Relaxed crystal structures

LaNiSn3 (Cmmm), relaxed in r2SCAN+rVV10:
{"group": "Cmmm", "cell": {"a": 4.494, "b": 23.891, "c": 4.47}, "sites": [["La", "4i", 0, 0.1685, 0], ["Ni", "4j", 0, 0.3898, 0.5], ["Sn", "4i", 0, 0.4405, 0], ["Sn", "4j", 0, 0.0596, 0.5], ["Sn", "4j", 0, 0.2862, 0.5]]}

LaNiSn3 (I4mm), relaxed in r2SCAN+rVV10:
{"group": "I4mm", "cell": {"a": 4.762, "c": 10.489}, "sites": [["La", "2a", 0, 0, 0], ["Ni", "2a", 0, 0, 0.6778], ["Sn", "2a", 0, 0, 0.4427], ["Sn", "4b", 0, 0.5, 0.2605]]}

Y2PtSn (P21/m), relaxed in r2SCAN+rVV10:
{"group": "P2_1/m", "cell": {"a": 6.038, "b": 4.357, "c": 8.094, "beta": 111.17}, "sites": [["Y", "2e", 0.2044, 0.25, 0.4465], ["Y", "2e", 0.2295, 0.25, 0.9063], ["Pt", "2e", 0.6654, 0.25, 0.2939], ["Sn", "2e", 0.676, 0.25, 0.7919]]}

Y2PtSn (Fm-3m), relaxed in r2SCAN+rVV10:
{"group": "Fm-3m", "cell": {"a": 7.24}, "sites": [["Y", "8c", 0.25, 0.25, 0.25], ["Pt", "4a", 0, 0, 0], ["Sn", "4b", 0.5, 0.5, 0.5]]}

Y2PtSn (P4/mmm), relaxed in r2SCAN+rVV10:
{"group": "P4/mmm", "cell": {"a": 3.503, "c": 7.725}, "sites": [["Y", "2h", 0.5, 0.5, 0.2202], ["Pt", "1a", 0, 0, 0], ["Sn", "1b", 0, 0, 0.5]]}

NiAuSn (Pnma), relaxed in r2SCAN+rVV10:
{"group": "Pnma", "cell": {"a": 8.418, "b": 4.05, "c": 6.108}, "sites": [["Ni", "4c", 0.1059, 0.25, 0.0054], ["Au", "4c", 0.3875, 0.25, 0.7995], ["Sn", "4c", 0.3552, 0.25, 0.2501]]}

NiAuSn (P63/mmc), relaxed in r2SCAN+rVV10:
{"group": "P6_3/mmc", "cell": {"a": 4.483, "c": 5.572}, "sites": [["Au", "2a", 0, 0, 0], ["Sn", "2c", "1/3", "2/3", 0.25], ["Ni", "2d", "1/3", "2/3", 0.75]]}
